Relaxed surfaces of LaHg2 (P63/mmc)

Miller indices refer to the conventional cell with roughly a = 6.1 Å, c = 9.9 Å. A slab's termination, or an adsorbate's site, needn't be the most stable one. Unless it was free, the lattice is the bulk crystal's, which may come from another functional.

A (10-12) slab (24 Hg and 12 La atoms), relaxed in r2SCAN with the first 12 atoms held:
36
Lattice="6.1843 0 0 0 14.2448 0 0 0 25.6737" pbc="T T F"
Hg 0 3.095 11.351
Hg 3.092 10.217 11.351
Hg 0 6.02 11.908
La 3.092 1.414 12.141
Hg 1.506 12.454 12.512
Hg 4.678 12.454 12.512
La 0 9.214 12.914
La 3.092 7.193 13.317
Hg 1.586 3.954 13.72
Hg 4.598 3.954 13.72
La 0 0.749 14.091
Hg 3.092 10.388 14.323
Hg 0 13.495 7.849
Hg 3.092 6.449 7.979
Hg 3.092 10.252 8.216
La 0 5.433 8.648
Hg 1.54 2.215 8.845
Hg 4.645 2.215 8.845
La 3.092 13.321 9.494
La 0 10.891 9.69
Hg 1.535 7.956 10.109
Hg 4.65 7.956 10.109
La 3.092 4.638 10.589
Hg 0 0.167 10.766
Hg 3.092 13.449 14.739
Hg 0 6.266 14.813
La 0 11.715 15.614
Hg 3.092 2.205 15.937
Hg 1.489 8.533 16.268
Hg 4.696 8.533 16.268
La 3.092 5.551 16.449
La 0 3.153 16.647
Hg 1.522 14.126 17.221
Hg 4.663 14.126 17.221
La 3.092 11.062 17.39
Hg 0 6.162 17.894

A (11-23) slab (40 Hg and 20 La atoms), relaxed in r2SCAN with the first 21 atoms held:
60
Lattice="10.7116 0 0 5.3558 13.1996 0 0 0 26.4789" pbc="T T F"
Hg 11.627 7.236 11.177
La 14.282 9.654 11.337
Hg 10.712 10.02 11.698
La 7.141 10.386 12.06
Hg 3.524 6.177 12.248
Hg 9.796 12.805 12.22
Hg 15.152 12.749 12.277
La 7.141 1.968 12.436
Hg 10.712 2.334 12.798
La 3.571 2.7 13.159
Hg 11.627 5.119 13.319
Hg 12.543 11.69 13.348
Hg 6.272 5.062 13.376
La 8.926 7.481 13.536
Hg 5.356 7.847 13.898
La 12.497 8.213 14.259
Hg 8.88 4.004 14.448
Hg 4.44 10.632 14.419
Hg 9.796 10.576 14.476
La 7.141 12.995 14.636
Hg 5.356 0.161 14.998
Hg 9.679 8.632 7.446
Hg 4.689 4.147 7.695
La 7.254 6.427 8.063
Hg 4.026 9.922 8.153
Hg 10.634 5.935 8.502
Hg 6.827 9.588 8.45
Hg 7.353 3.046 8.759
La 3.31 6.814 8.892
Hg 11.861 9.869 8.872
La 9.112 11.803 9.168
Hg 5.587 12.087 9.59
La 12.951 12.788 9.602
Hg 4.86 1.583 9.744
Hg 9.971 1.836 9.881
La 2.046 3.884 10.037
Hg 8.854 8.07 10.377
Hg 5.363 4.458 10.704
Hg 5.979 7.451 10.863
Hg 1.983 0.761 10.972
La 8.95 4.771 11.017
La 8.92 0.602 15.285
Hg 11.797 2.935 15.521
Hg 6.242 2.956 15.526
La 3.745 5.342 15.703
Hg 7.252 9.496 15.668
Hg 10.466 5.58 16.412
La 7.266 6.316 16.509
Hg 4.555 8.49 16.821
La 12.67 10.779 16.777
Hg 3.601 1.687 16.903
Hg 10.076 8.566 16.862
Hg 5.436 11.474 17.065
La 8.998 11.605 17.416
Hg 12.642 7.22 17.604
La 8.692 3.113 17.745
Hg 6.509 0.569 17.785
Hg 0.439 1.003 17.987
Hg 5.332 4.055 18.178
La 1.886 3.809 18.422

A (10-13) slab (32 Hg and 16 La atoms), relaxed in r2SCAN with the first 22 atoms held:
48
Lattice="6.1843 0 0 3.0922 18.6101 0 0 0 25.8037" pbc="T T F"
Hg 4.598 16.749 10.766
Hg 7.77 16.749 10.766
La 6.184 1.396 10.985
La 3.092 3.456 10.973
Hg 3.092 11.731 10.979
Hg 1.586 6.713 11.193
Hg 4.598 6.713 11.193
La 6.184 9.93 11.436
Hg 3.092 14.497 12.082
Hg 3.092 0.114 12.33
Hg 6.184 4.341 12.579
La 3.092 8.908 13.225
Hg 4.678 12.125 13.468
Hg 7.69 12.125 13.468
Hg 6.184 7.107 13.682
La 6.184 15.382 13.688
La 3.092 17.442 13.675
Hg 1.506 2.089 13.895
Hg 4.678 2.089 13.895
La 3.092 5.306 14.138
Hg 6.184 9.873 14.784
Hg 3.092 14.1 15.033
La 3.097 18.012 8.054
Hg 1.493 2.591 8.201
Hg 4.694 2.593 8.203
Hg 6.181 15.932 8.176
La 3.094 5.735 8.481
Hg 4.647 11.37 8.464
Hg 7.722 11.37 8.465
La 6.185 8.25 8.583
La 3.088 14.482 8.729
Hg 3.096 0.236 9.08
Hg 6.186 4.967 9.332
Hg 3.094 8.914 9.471
La 6.183 13.553 10.498
Hg 6.183 18.291 15.398
La 6.184 4.421 15.885
Hg 1.557 7.658 16.3
Hg 4.629 7.658 16.298
La 3.092 10.779 16.342
Hg 3.09 2.4 16.526
La 6.185 13.124 16.547
La 6.183 0.71 16.612
Hg 4.583 16.137 16.737
Hg 7.785 16.139 16.733
Hg 3.095 5.221 17.269
Hg 6.186 10.162 17.778
Hg 3.095 13.595 18.061
